Relaxed structures: Zn0.4375Mg0.5625S0.5625Te0.4375/InP on InP(110)

Each layer is strained to the substrate's lattice, and an alloy is one quasirandom cell.

A superlattice of the two layers (In32Mg18P32S18Te14Zn14), relaxed in r2SCAN:
128
Lattice="8.3226 0 0 0 11.77 0 0 0 33.0937" pbc="T T T"
Mg 8.32 0.143 0.902
Zn 0.215 5.896 0.889
Zn 3.994 6.048 0.993
Zn 4.129 0.33 1.104
S 2.152 4.499 1.085
Te 6.215 4.575 1.062
Te 6.12 10.33 1.119
Te 2.179 10.318 1.171
Te 0.089 1.648 3.143
Zn 2.226 3.154 3.085
Te 0.036 7.293 3.11
S 4.084 7.281 3.064
Zn 6.042 8.58 3.07
S 4.026 1.574 3.166
Mg 6.021 2.99 3.304
Zn 2.236 8.739 3.279
S 2.196 4.42 5.114
Mg 4.12 5.926 5.136
Mg 0.199 11.461 5.085
Mg 3.932 0.07 5.19
S 6.138 4.516 5.204
S 2.185 10.063 5.229
Te 6.129 10.141 5.154
Mg 0.043 5.628 5.311
Te 0.055 1.57 7.096
Mg 6.024 2.955 7.073
Zn 2.118 8.633 7.134
S 4.085 1.489 7.235
Mg 2.289 3.151 7.238
S 0.159 7.22 7.217
S 4.034 7.244 7.232
Mg 6.248 8.381 7.27
Zn 0.239 5.888 9.166
Mg 8.296 0.025 9.299
Zn 4.081 0.245 9.266
S 2.182 4.537 9.301
Te 6.211 4.603 9.256
Zn 4.003 6.051 9.281
Te 2.162 10.205 9.273
Te 6.073 10.27 9.272
S 4.025 1.593 11.266
Zn 2.232 3.189 11.278
Te 0.029 7.33 11.331
S 4.089 7.306 11.299
Zn 6.032 8.63 11.294
Te 0.095 1.675 11.435
Mg 6.016 3.034 11.514
Zn 2.243 8.766 11.478
Mg 3.939 0.078 13.274
S 2.193 4.443 13.3
Mg 0.212 11.435 13.319
Mg 4.135 5.954 13.374
S 2.206 10.071 13.437
Te 6.128 10.178 13.37
S 6.143 4.516 13.461
Mg 0.035 5.671 13.539
S 4.134 1.441 15.336
Mg 2.278 3.037 15.323
Te 0.013 1.482 15.374
Mg 6.035 3.005 15.379
S 0.115 7.313 15.417
S 4.072 7.337 15.435
Zn 2.112 8.756 15.476
Mg 6.255 8.548 15.565
P 2.109 4.415 17.409
P 6.232 4.456 17.406
P 2.095 10.187 17.352
P 6.24 10.21 17.445
In 0.033 5.847 17.544
In 4.165 11.666 17.473
In 4.147 5.879 17.584
In 0.008 11.613 17.636
P 4.17 1.474 19.483
In 2.091 2.958 19.496
In 6.249 2.973 19.479
In 2.095 8.851 19.524
P 0.008 1.482 19.571
P 0.003 7.394 19.555
P 4.172 7.397 19.6
In 6.241 8.875 19.589
In 4.168 0.033 21.61
P 2.086 4.407 21.609
P 6.25 4.409 21.596
In 0.008 5.889 21.619
In 4.167 5.876 21.643
P 2.086 10.33 21.604
In 0.009 0.038 21.664
P 6.252 10.335 21.664
P 0.008 1.505 23.73
P 4.165 1.491 23.709
In 2.091 2.97 23.715
In 6.244 2.963 23.691
P 0.009 7.364 23.701
P 4.165 7.362 23.713
In 2.09 8.842 23.679
In 6.246 8.833 23.718
In 0.007 0.01 25.785
In 4.165 0.02 25.803
P 2.09 4.428 25.81
P 6.243 4.438 25.767
In 0.008 5.903 25.797
In 4.164 5.91 25.81
P 2.088 10.314 25.762
P 6.245 10.318 25.786
In 6.24 2.951 27.831
In 2.085 8.854 27.846
P 4.171 1.46 27.917
P 8.321 1.48 27.854
In 2.09 2.935 27.885
P 0.002 7.384 27.873
P 4.167 7.39 27.886
In 6.245 8.866 27.871
P 2.088 4.443 29.948
P 6.239 4.449 29.883
P 2.077 10.332 29.928
In 0.004 0.046 29.957
In 0.006 5.907 29.955
In 4.159 5.904 29.961
P 6.254 10.308 29.976
In 4.164 0.017 30.052
In 6.219 2.914 31.892
In 2.092 8.749 31.9
In 6.234 8.681 31.942
P 0.017 1.554 31.99
In 2.106 2.985 32.024
P 0.039 7.279 32.092
P 4.127 7.279 32.095
P 4.146 1.487 32.16
